Relaxed structures: ZnAs2F12

Hydrostatic pressure was applied to ZnAs2F12. The atoms and the lattice relaxed at each pressure.

ZnAs2F12 (P-1), relaxed in r2SCAN+D3(BJ) (VASP):
{"group": "P-1", "cell": {"a": 4.822, "b": 5.207, "c": 8.336, "alpha": 74.49, "beta": 89.8, "gamma": 62.43}, "sites": [["As", "2i", 0.2599, 0.5074, 0.7384], ["F", "2i", 0.0066, 0.7222, 0.8671], ["F", "2i", 0.0214, 0.2714, 0.4313], ["F", "2i", 0.0766, 0.2705, 0.7991], ["F", "2i", 0.4373, 0.7301, 0.7123], ["F", "2i", 0.4744, 0.7337, 0.0655], ["F", "2i", 0.4845, 0.7363, 0.3594], ["Zn", "1a", 0, 0, 0]]}

ZnAs2F12 (P-1), relaxed in rev-vdW-DF2 (Quantum ESPRESSO):
{"group": "P-1", "cell": {"a": 4.915, "b": 5.288, "c": 8.572, "alpha": 74.61, "beta": 89.77, "gamma": 62.39}, "sites": [["As", "2i", 0.2616, 0.5058, 0.741], ["F", "2i", 0.0067, 0.722, 0.87], ["F", "2i", 0.0228, 0.2722, 0.427], ["F", "2i", 0.0769, 0.2668, 0.8017], ["F", "2i", 0.4386, 0.7309, 0.7142], ["F", "2i", 0.4712, 0.7368, 0.064], ["F", "2i", 0.4833, 0.7398, 0.3572], ["Zn", "1a", 0, 0, 0]]}

ZnAs2F12 (P-1), at 1.5 GPa, relaxed in r2SCAN+D3(BJ) (VASP):
{"group": "P-1", "cell": {"a": 4.74, "b": 5.154, "c": 8.175, "alpha": 105.45, "beta": 90.03, "gamma": 117.28}, "sites": [["As", "2i", 0.2338, 0.4891, 0.7348], ["F", "2i", 0.1709, 0.7347, 0.2882], ["F", "2i", 0.2127, 0.7319, 0.9364], ["F", "2i", 0.2165, 0.7352, 0.6371], ["F", "2i", 0.2796, 0.2742, 0.8647], ["F", "2i", 0.292, 0.2652, 0.5603], ["F", "2i", 0.3409, 0.2726, 0.2072], ["Zn", "1a", 0, 0, 0]]}

ZnAs2F12 (P-1), at 1.5 GPa, relaxed in rev-vdW-DF2 (Quantum ESPRESSO):
{"group": "P-1", "cell": {"a": 4.82, "b": 5.234, "c": 8.351, "alpha": 105.37, "beta": 90.04, "gamma": 117.39}, "sites": [["As", "2i", 0.2334, 0.4899, 0.736], ["F", "2i", 0.1741, 0.7364, 0.2873], ["F", "2i", 0.213, 0.7346, 0.9382], ["F", "2i", 0.2176, 0.7381, 0.6377], ["F", "2i", 0.2805, 0.2737, 0.8667], ["F", "2i", 0.2933, 0.2644, 0.5618], ["F", "2i", 0.337, 0.2696, 0.2061], ["Zn", "1a", 0, 0, 0]]}

ZnAs2F12 (P-1), at 3 GPa, relaxed in r2SCAN+D3(BJ) (VASP):
{"group": "P-1", "cell": {"a": 4.682, "b": 5.111, "c": 8.073, "alpha": 74.51, "beta": 89.99, "gamma": 62.9}, "sites": [["As", "2i", 0.2344, 0.5131, 0.7326], ["F", "2i", 0.1739, 0.262, 0.2885], ["F", "2i", 0.2139, 0.2648, 0.635], ["F", "2i", 0.2157, 0.2692, 0.9376], ["F", "2i", 0.2852, 0.7282, 0.8632], ["F", "2i", 0.2914, 0.7391, 0.5552], ["F", "2i", 0.3366, 0.7263, 0.2111], ["Zn", "1a", 0, 0, 0]]}

ZnAs2F12 (P-1), at 3 GPa, relaxed in rev-vdW-DF2 (Quantum ESPRESSO):
{"group": "P-1", "cell": {"a": 4.75, "b": 5.184, "c": 8.224, "alpha": 74.57, "beta": 89.97, "gamma": 62.84}, "sites": [["As", "2i", 0.2341, 0.5128, 0.7333], ["F", "2i", 0.1776, 0.2597, 0.2878], ["F", "2i", 0.2144, 0.2621, 0.6351], ["F", "2i", 0.2164, 0.2669, 0.9396], ["F", "2i", 0.2871, 0.7291, 0.865], ["F", "2i", 0.2927, 0.7407, 0.5557], ["F", "2i", 0.3319, 0.7289, 0.2107], ["Zn", "1a", 0, 0, 0]]}

ZnAs2F12 (P-1), at 4.5 GPa, relaxed in r2SCAN+D3(BJ) (VASP):
{"group": "P-1", "cell": {"a": 4.632, "b": 5.074, "c": 7.998, "alpha": 74.58, "beta": 89.99, "gamma": 63.0}, "sites": [["As", "2i", 0.2348, 0.5146, 0.731], ["F", "2i", 0.1767, 0.2594, 0.2885], ["F", "2i", 0.2119, 0.2645, 0.6334], ["F", "2i", 0.2182, 0.2701, 0.9384], ["F", "2i", 0.2898, 0.7298, 0.8623], ["F", "2i", 0.291, 0.7422, 0.5518], ["F", "2i", 0.3327, 0.726, 0.2141], ["Zn", "1a", 0, 0, 0]]}

ZnAs2F12 (P-1), at 4.5 GPa, relaxed in rev-vdW-DF2 (Quantum ESPRESSO):
{"group": "P-1", "cell": {"a": 4.696, "b": 5.141, "c": 8.132, "alpha": 74.61, "beta": 89.98, "gamma": 63.0}, "sites": [["As", "2i", 0.2345, 0.5146, 0.7314], ["F", "2i", 0.1804, 0.2569, 0.2881], ["F", "2i", 0.2124, 0.2617, 0.6331], ["F", "2i", 0.219, 0.2679, 0.9406], ["F", "2i", 0.292, 0.7311, 0.8639], ["F", "2i", 0.2924, 0.7444, 0.5516], ["F", "2i", 0.3281, 0.7283, 0.2139], ["Zn", "1a", 0, 0, 0]]}

ZnAs2F12 (P-1), at 6 GPa, relaxed in r2SCAN+D3(BJ) (VASP):
{"group": "P-1", "cell": {"a": 4.59, "b": 5.037, "c": 7.94, "alpha": 105.36, "beta": 90.02, "gamma": 116.86}, "sites": [["As", "2i", 0.2355, 0.484, 0.7297], ["F", "2i", 0.1786, 0.7429, 0.2886], ["F", "2i", 0.2106, 0.736, 0.6321], ["F", "2i", 0.2201, 0.729, 0.939], ["F", "2i", 0.2914, 0.2549, 0.5493], ["F", "2i", 0.2938, 0.2684, 0.8616], ["F", "2i", 0.3295, 0.2745, 0.2162], ["Zn", "1a", 0, 0, 0]]}

ZnAs2F12 (P-1), at 6 GPa, relaxed in rev-vdW-DF2 (Quantum ESPRESSO):
{"group": "P-1", "cell": {"a": 4.651, "b": 5.103, "c": 8.062, "alpha": 105.33, "beta": 90.01, "gamma": 116.88}, "sites": [["As", "2i", 0.2349, 0.484, 0.7299], ["F", "2i", 0.1828, 0.7455, 0.2883], ["F", "2i", 0.2109, 0.739, 0.6316], ["F", "2i", 0.221, 0.7312, 0.9413], ["F", "2i", 0.2924, 0.2527, 0.5486], ["F", "2i", 0.296, 0.2673, 0.8632], ["F", "2i", 0.3248, 0.2721, 0.2163], ["Zn", "1a", 0, 0, 0]]}
